Crystal record: LaScVAsO8 (I-4m2)

This crystal was derived from Y2VAsO8 (I-4m2; itself a constructed crystal) by replacing Y by Sc, then replacing 50% of the Sc by La in an ordered pattern.

The geometry is from HSE06 (VASP, 520 eV cutoff) under symmetry constraints. Values from r2SCAN (VASP) and local-orbital PBEsol+U (SIESTA; U = 3.5 eV on V 3d) follow a separate relaxation.

Computing times, on virtual CPUs of a shared Intel Xeon server
Method | k-points | One run
HSE06 (VASP) | 2×2×2 | not given
r2SCAN (VASP) | 6×6×6 | not given
PBEsol+U (SIESTA) | 6×6×6 | 2.6 min on 4 CPUs
M11-L (VASP) | 6×6×6 | not given
TPSS (VASP) | 6×6×6 | not given
DSH (VASP) | 3×3×3 | not given
HSE06+BSE (VASP) | 5×5×5 | not given
One run is the wall time to compute the 12-atom cell from scratch, at fixed geometry with those k-points, plus any analysis of its bands, orbitals and charges, which differs between methods. One run of DSH (VASP) leaves out the run for its permittivity. Semilocal runs correct the energies, forces and stresses of HSE06 (VASP) for a coarse k-mesh, and a single run's time leaves them out. The time of a method with +BSE in its name includes its semilocal bands and screening, but not the run whose gap it borrows.

Optical values are for the mean permittivity over polarisations, from direct transitions, broadened by 0.1 eV or more, and lack excitons, local fields and phonons. They have a k-mesh of their own (12×12×12), which can leave them a few per cent off. For HSE06 they come from its own bands, often on a coarser mesh. The onset of absorption is not the band gap. In tests on known crystals, it was typically 23% too low in PBEsol and 8% too low in r2SCAN, but 9% too high with the hybrid HSE06. The HSE06 k-mesh is coarse, which can put its gap about 0.1 eV off.

The crystal is tetragonal (I-4m2). Its primitive cell in POSCAR format:
LaScVAsO8
1.0
-3.5713 3.5713 3.1502
3.5713 -3.5713 3.1502
3.5713 3.5713 -3.1502
O V As La Sc
8 1 1 1 1
Direct
0.8544 0.6641 0.1903
0.3359 0.5263 0.1903
0.4737 0.6641 0.8097
0.3359 0.1456 0.8097
0.3948 0.0672 0.3275
0.9328 0.2603 0.3275
0.7397 0.0672 0.6725
0.9328 0.6052 0.6725
0.5 0.5 0
0.75 0.25 0.5
0 0 0
0.25 0.75 0.5

Method | Band gap (eV) | Formation energy (eV/atom) | Volume per atom (Å³) | Onset of strong absorption (10 per μm), in eV
HSE06 | 4.89 | −2.755 | 13.39 | 5.37
r2SCAN | 3.52 | −2.866 | 13.44 | 4.01
PBEsol+U | 3.28 | n/a | 13.45 | n/a

In HSE06 the valence edge is mainly O p; the conduction edge is mainly V d and Sc d. The hybrid DSH in the program VASP disagrees on the band gap, giving 6.40 eV. Excitons were added by the Bethe-Salpeter equation (HSE06+BSE, in VASP), on PBEsol bands moved rigidly to the gap of HSE06. The equation's k-mesh and limited bands can put its refractive index 5% off, or 10% near the absorption edge. HSE06's gap is often 1 to 3 eV too narrow in a wide-gap crystal, and about 1 eV in a thin film, which puts the excitons too low by as much, and an index up to 15% too high. In HSE06+BSE, the mean refractive index at 589 nm is 2.08.

At 0 K, the machine-learned potential PET-MAD-S 1.6 finds no imaginary vibration at the zone centre. Its HSE06 energy of mixing from Sc2VAsO8 and La2VAsO8 in the I-4m2 structure is +46 meV/atom.